Relaxed surfaces of Zn2AuTlTe4 (I-42m)

Miller indices refer to the conventional cell with roughly a = 6.3 Å, c = 12.7 Å. A slab's termination, or an adsorbate's site, needn't be the most stable one. Unless it was free, the lattice is the bulk crystal's, which may come from another functional.

A (001) slab (4 Au, 16 Te, 4 Tl and 8 Zn atoms), relaxed in r2SCAN with the first 16 atoms held:
32
Lattice="6.3037 0 0 0 12.6075 0 0 0 25.3648" pbc="T T F"
Te 1.645 1.645 10.128
Te 4.659 4.659 10.128
Te 1.645 7.948 10.128
Te 4.659 10.963 10.128
Tl 0 0 11.831
Au 3.152 3.152 11.831
Tl 0 6.304 11.831
Au 3.152 9.456 11.831
Te 4.659 1.645 13.534
Te 1.645 4.659 13.534
Te 4.659 7.948 13.534
Te 1.645 10.963 13.534
Zn 3.152 0 14.998
Zn 0 3.152 14.998
Zn 3.152 6.304 14.998
Zn 0 9.456 14.998
Te 5.293 1.011 7.149
Te 1.013 5.291 7.146
Te 5.293 7.315 7.149
Te 1.013 11.594 7.146
Zn 3.151 -0.001 8.62
Zn 0 3.152 8.62
Zn 3.151 6.303 8.62
Zn 0 9.456 8.62
Te 1.817 1.786 16.542
Te 4.517 4.487 16.542
Te 1.817 8.09 16.542
Te 4.517 10.791 16.542
Au 0.028 6.276 16.883
Au 0.028 12.579 16.883
Tl 4.528 1.777 18.398
Tl 4.528 8.081 18.398

A (001) slab (4 Au, 16 Te, 4 Tl and 8 Zn atoms), relaxed in r2SCAN with the first 12 atoms held:
32
Lattice="6.3037 0 0 0 12.6075 0 0 0 27.0677" pbc="T T F"
Te 1.645 1.645 11.831
Te 4.659 4.659 11.831
Te 1.645 7.948 11.831
Te 4.659 10.963 11.831
Tl 0 0 13.534
Au 3.152 3.152 13.534
Tl 0 6.304 13.534
Au 3.152 9.456 13.534
Te 4.659 1.645 15.237
Te 1.645 4.659 15.237
Te 4.659 7.948 15.237
Te 1.645 10.963 15.237
Tl 4.782 10.479 7.21
Au 0.035 12.59 8.518
Te 4.51 1.792 8.742
Te 1.01 5.324 8.802
Te 5.245 7.328 8.87
Te 1.851 10.764 8.867
Zn 3.196 0.061 10.307
Zn 6.22 3.17 10.288
Zn 3.083 6.251 10.349
Zn 0.029 9.385 10.38
Zn 3.221 6.251 16.718
Zn 6.275 9.385 16.688
Zn 3.108 0.061 16.76
Zn 0.083 3.17 16.78
Te 1.059 7.328 18.197
Te 4.453 10.764 18.201
Te 1.794 1.792 18.325
Te 5.293 5.324 18.265
Au 6.269 12.59 18.549
Tl 1.522 10.479 19.857

A (110) slab (3 Au, 12 Te, 3 Tl and 6 Zn atoms), relaxed in r2SCAN with the first 8 atoms held:
24
Lattice="7.7451 0 0 -2.6145 7.2905 0 0 0 25.6405" pbc="T T F"
Au 0 0 11.657
Te -0.166 2.723 11.657
Tl 2.565 3.645 11.657
Te 2.511 6.527 11.657
Te -1.222 6.31 13.789
Zn 3.873 0 13.886
Zn -1.307 3.645 13.886
Te 3.958 2.665 13.983
Te -0.141 2.959 7.091
Te 2.297 6.424 7.091
Tl 7.392 0.248 7.778
Au 2.214 3.892 7.867
Te 4.003 2.634 9.376
Zn -1.244 3.614 9.381
Zn 1.309 7.242 9.381
Te -1.176 6.278 9.552
Tl 7.668 0.054 16.102
Te 0.072 2.927 16.053
Te 2.399 6.235 16.053
Au 3.111 3.262 16.442
Zn 3.562 0.349 17.714
Zn 6.005 3.82 17.714
Te -1.297 6.363 18.431
Te 3.989 2.643 18.855

A (102) slab (5 Au, 20 Te, 5 Tl and 10 Zn atoms), relaxed in r2SCAN:
40
Lattice="6.3037 0 0 0 17.8723 0 0 0 23.6019" pbc="T T F"
Te 4.8 2.04 6.897
Te 4.81 10.99 7.044
Te 4.586 15.777 7.239
Te 4.578 6.792 7.378
Au 5.675 13.409 7.726
Zn 5.977 17.814 7.961
Tl 5.913 4.355 8.053
Zn 5.969 8.912 8.06
Te 1.808 0.133 9.443
Au 3.907 2.283 9.405
Tl 3.28 11.333 9.433
Te 1.519 13.599 9.433
Zn 3.162 15.699 9.423
Zn 3.158 6.683 9.624
Te 1.669 8.869 9.659
Te 1.813 4.389 9.828
Te 4.851 6.648 11.715
Zn 0.145 13.456 11.675
Te 4.766 15.556 11.67
Tl 0.165 0.043 11.801
Au 6.229 8.979 11.801
Te 4.766 2.402 11.932
Zn 0.145 4.501 11.927
Te 4.851 11.31 11.887
Te 1.813 13.569 13.774
Te 1.669 9.089 13.943
Zn 3.158 11.275 13.977
Zn 3.162 2.259 14.179
Te 1.519 4.359 14.169
Tl 3.28 6.625 14.169
Au 3.907 15.675 14.197
Te 1.808 17.824 14.159
Zn 5.969 9.046 15.542
Tl 5.913 13.602 15.549
Zn 5.977 0.144 15.64
Au 5.675 4.549 15.875
Te 4.578 11.165 16.224
Te 4.586 2.18 16.363
Te 4.81 6.968 16.558
Te 4.8 15.918 16.705
